Relaxed structures: Pnna BiTaO4(010) on Fm-3m ZrO2(110)

2 cells of BiTaO4(010) on 3 of ZrO2(110), with [001] along [001]; the film is strained by +2.4% and −4.3% in the plane and +0.2% along its normal. The learned potential PET-MAD placed the film on the substrate, for up to three pairs of terminations. DFT then relaxed up to 6 Å on each side of the interface, with the rest of the substrate held and the rest of the film rigid, and the same atoms of each slab alone.

The interface (16 Bi, 130 O, 16 Ta and 33 Zr atoms), relaxed in r2SCAN+rVV10:
195
Lattice="0 5.0807 0 -10.7778 0 0 0 0 56" pbc="T T F"
O -8.981 1.227 6.958
O -5.389 1.227 6.958
O -1.796 1.227 6.958
O -8.982 3.863 6.958
O -5.389 3.863 6.958
O -1.797 3.863 6.958
Zr -7.184 5.079 7.221
Zr -3.592 5.079 7.221
Zr 0.001 5.079 7.221
Zr -8.98 2.539 8.612
Zr -5.387 2.539 8.612
Zr -1.795 2.539 8.612
O -7.184 1.272 8.795
O -3.592 1.272 8.795
O 0.001 1.272 8.795
O -10.776 3.796 8.794
O -7.184 3.796 8.794
O -3.591 3.796 8.794
O -8.981 1.271 10.588
O -5.388 1.271 10.588
O -1.796 1.271 10.588
O -8.981 3.819 10.588
O -5.389 3.819 10.588
O -1.796 3.819 10.588
Zr -7.186 0 10.661
Zr -3.593 0 10.661
Zr 0 0 10.661
O -7.185 1.27 12.377
O -3.593 1.27 12.377
O 0 1.27 12.377
Zr -8.982 2.54 12.377
Zr -5.389 2.54 12.377
Zr -1.796 2.54 12.377
O -7.185 3.811 12.377
O -3.593 3.811 12.377
O 0 3.811 12.377
Zr -7.185 0 14.173
Zr -3.593 0 14.173
Zr 0 0 14.173
O -8.982 1.27 14.173
O -5.389 1.27 14.173
O -1.796 1.27 14.173
O -8.982 3.811 14.173
O -5.389 3.811 14.173
O -1.796 3.811 14.173
O -7.185 1.27 15.97
O -3.593 1.27 15.97
O 0 1.27 15.97
Zr -8.982 2.54 15.97
Zr -5.389 2.54 15.97
Zr -1.796 2.54 15.97
O -7.185 3.811 15.97
O -3.593 3.811 15.97
O 0 3.811 15.97
Zr -7.185 0 17.766
Zr -3.593 0 17.766
Zr 0 0 17.766
O -8.982 1.27 17.766
O -5.389 1.27 17.766
O -1.796 1.27 17.766
O -8.982 3.811 17.766
O -5.389 3.811 17.766
O -1.796 3.811 17.766
O -7.185 1.27 19.562
O -3.593 1.27 19.562
O 0 1.27 19.562
Zr -8.982 2.54 19.562
Zr -5.389 2.54 19.562
Zr -1.796 2.54 19.562
O -7.185 3.811 19.562
O -3.593 3.811 19.562
O 0 3.811 19.562
Zr -3.598 0.005 21.318
Zr -10.753 0.089 21.305
O -5.464 1.351 21.345
O -1.801 1.466 21.335
O -5.299 3.921 21.32
O -8.921 1.334 21.404
Zr -7.162 5.042 21.389
O -9.183 3.854 21.457
O -1.698 3.975 21.499
O -7.188 3.453 22.757
O -3.634 1.097 23.052
O -0.121 1.037 23.168
Zr -5.411 2.471 23.218
Zr -1.726 2.487 23.187
O -3.556 3.601 23.188
O -7.135 1.008 23.316
Zr -8.905 2.464 23.257
O -10.693 3.535 23.819
O -5.514 3.939 24.797
Zr -3.758 4.984 24.752
O -9.119 0.988 24.889
O -1.97 1.241 24.851
O -5.222 1.377 24.997
O -8.182 3.474 25.112
Zr -0.291 0.045 25.171
Zr -7.044 0.17 25.192
O -1.977 3.837 25.287
Bi -3.061 2.365 26.631
Bi -9.104 2.375 26.704
O -3.865 0.006 26.997
O -7.179 1.228 27.003
O -9.976 4.761 27.08
O -1.198 1.418 27.194
O -5.076 2.942 28.303
O -7.841 3.497 28.283
O -2.398 3.392 28.499
O -10.327 2.808 28.842
Ta -6.596 1.995 28.851
Ta -3.954 4.588 28.872
Ta -9.366 4.572 28.97
Ta -1.144 1.897 29.078
O -5.628 0.4 29.371
O -8.322 1.004 29.431
O -2.901 0.942 29.529
O -0.264 0.279 29.639
O -6.688 2.724 30.688
O -4.034 3.776 30.761
O -1.309 2.688 30.893
O -9.284 3.902 30.882
Bi -8.619 2.112 31.915
Bi -3.23 2.112 31.915
Bi -5.901 4.407 31.908
Bi -0.512 4.407 31.908
O -10.46 2.815 33.065
O -5.071 2.815 33.065
O -7.741 3.675 33.084
O -2.352 3.675 33.084
O -9.246 0.744 34.169
O -6.552 0.687 34.199
O -3.857 0.744 34.169
O -1.163 0.687 34.199
Ta -8.035 4.546 34.847
Ta -2.646 4.546 34.847
Ta -10.73 2.006 34.864
Ta -5.341 2.006 34.864
O -9.251 3.232 35.516
O -3.862 3.232 35.516
O -6.555 3.281 35.544
O -1.166 3.281 35.544
O -7.764 0.275 36.647
O -2.375 0.275 36.647
O -10.438 1.136 36.63
O -5.05 1.136 36.63
Bi -8.599 1.868 37.802
Bi -3.21 1.868 37.802
Bi -5.925 4.651 37.796
Bi -0.536 4.651 37.796
O -6.753 1.168 38.95
O -1.364 1.168 38.95
O -9.474 0.302 38.968
O -4.085 0.302 38.968
O -7.97 3.238 40.057
O -2.581 3.238 40.057
O -10.666 3.293 40.087
O -5.277 3.293 40.087
Ta -9.183 4.513 40.732
Ta -3.794 4.513 40.732
Ta -6.489 1.97 40.752
Ta -1.1 1.97 40.752
O -10.667 0.695 41.431
O -5.278 0.695 41.431
O -7.975 0.756 41.397
O -2.586 0.756 41.397
O -6.775 2.84 42.52
O -1.386 2.84 42.52
O -9.449 3.708 42.536
O -4.06 3.708 42.536
Bi -8.619 2.112 43.691
Bi -3.23 2.112 43.691
Bi -5.901 4.407 43.684
Bi -0.512 4.407 43.684
O -10.54 2.714 44.74
O -5.151 2.714 44.74
O -7.795 3.738 44.824
O -2.406 3.738 44.824
O -9.742 0.443 45.903
O -4.354 0.443 45.903
O -7.055 0.98 45.946
O -1.666 0.98 45.946
Ta -5.52 1.914 46.558
Ta -0.131 1.914 46.558
Ta -8.3 4.494 46.593
Ta -2.911 4.494 46.593
O -9.254 2.967 47.059
O -3.865 2.967 47.059
O -6.443 3.584 47.153
O -1.054 3.584 47.153
O -5.532 1.2 48.355
O -0.143 1.2 48.355
O -8.113 5.048 48.463
O -2.724 5.048 48.463
Bi -6.221 4.49 49.049
Bi -0.832 4.49 49.049

The strained slab of Pnna BiTaO4(010) alone (16 Bi, 64 O and 16 Ta atoms), relaxed in r2SCAN+rVV10:
96
Lattice="0 5.0807 0 -10.7778 0 0 0 0 35.84" pbc="T T F"
Bi -8.334 2.033 6.691
Bi -2.946 2.033 6.691
O -6.426 1.475 7.245
O -1.037 1.475 7.245
O -9.001 0.217 7.341
O -3.612 0.216 7.341
O -8.094 2.933 8.576
O -2.705 2.933 8.576
O -10.657 3.547 8.637
O -5.268 3.547 8.637
Ta -6.241 2.034 9.116
Ta -0.852 2.034 9.116
Ta -9.022 4.622 9.164
Ta -3.633 4.622 9.164
O -7.467 0.454 9.752
O -2.078 0.454 9.752
O -10.173 1.004 9.802
O -4.784 1.004 9.802
O -6.736 2.788 10.889
O -1.347 2.788 10.889
O -9.38 3.814 10.974
O -3.991 3.814 10.974
Bi -8.626 2.12 12.037
Bi -3.237 2.12 12.037
Bi -5.908 4.414 12.029
Bi -0.519 4.414 12.029
O -10.467 2.823 13.186
O -5.078 2.823 13.186
O -7.748 3.683 13.205
O -2.359 3.683 13.205
O -6.559 0.695 14.32
O -1.17 0.695 14.32
O -9.253 0.752 14.291
O -3.864 0.752 14.291
Ta -10.737 2.014 14.985
Ta -5.348 2.014 14.985
Ta -8.042 4.553 14.969
Ta -2.653 4.553 14.969
O -9.258 3.239 15.637
O -3.869 3.239 15.637
O -6.562 3.289 15.666
O -1.173 3.289 15.666
O -7.771 0.283 16.769
O -2.382 0.283 16.769
O -10.445 1.144 16.751
O -5.057 1.144 16.751
Bi -8.606 1.876 17.923
Bi -3.217 1.876 17.923
Bi -5.932 4.659 17.917
Bi -0.543 4.659 17.917
O -9.481 0.31 19.089
O -4.092 0.31 19.089
O -6.76 1.176 19.071
O -1.371 1.176 19.071
O -7.977 3.245 20.178
O -2.588 3.245 20.178
O -10.674 3.3 20.208
O -5.285 3.3 20.208
Ta -6.496 1.978 20.874
Ta -1.107 1.978 20.874
Ta -9.19 4.52 20.853
Ta -3.801 4.52 20.853
O -7.982 0.763 21.518
O -2.594 0.763 21.518
O -10.674 0.703 21.552
O -5.285 0.703 21.552
O -6.782 2.848 22.641
O -1.393 2.848 22.641
O -9.456 3.716 22.657
O -4.067 3.716 22.657
Bi -8.626 2.12 23.813
Bi -3.237 2.12 23.813
Bi -5.908 4.414 23.805
Bi -0.519 4.414 23.805
O -10.547 2.722 24.862
O -5.159 2.722 24.862
O -7.802 3.745 24.946
O -2.413 3.745 24.946
O -9.75 0.451 26.024
O -4.361 0.451 26.024
O -7.063 0.988 26.068
O -1.673 0.988 26.068
Ta -5.527 1.922 26.679
Ta -0.138 1.922 26.679
Ta -8.307 4.502 26.715
Ta -2.918 4.502 26.715
O -9.261 2.974 27.18
O -3.872 2.974 27.18
O -6.45 3.592 27.275
O -1.061 3.592 27.275
O -5.539 1.207 28.477
O -0.15 1.207 28.477
O -8.12 5.056 28.584
O -2.731 5.056 28.584
Bi -6.228 4.498 29.171
Bi -0.839 4.498 29.171
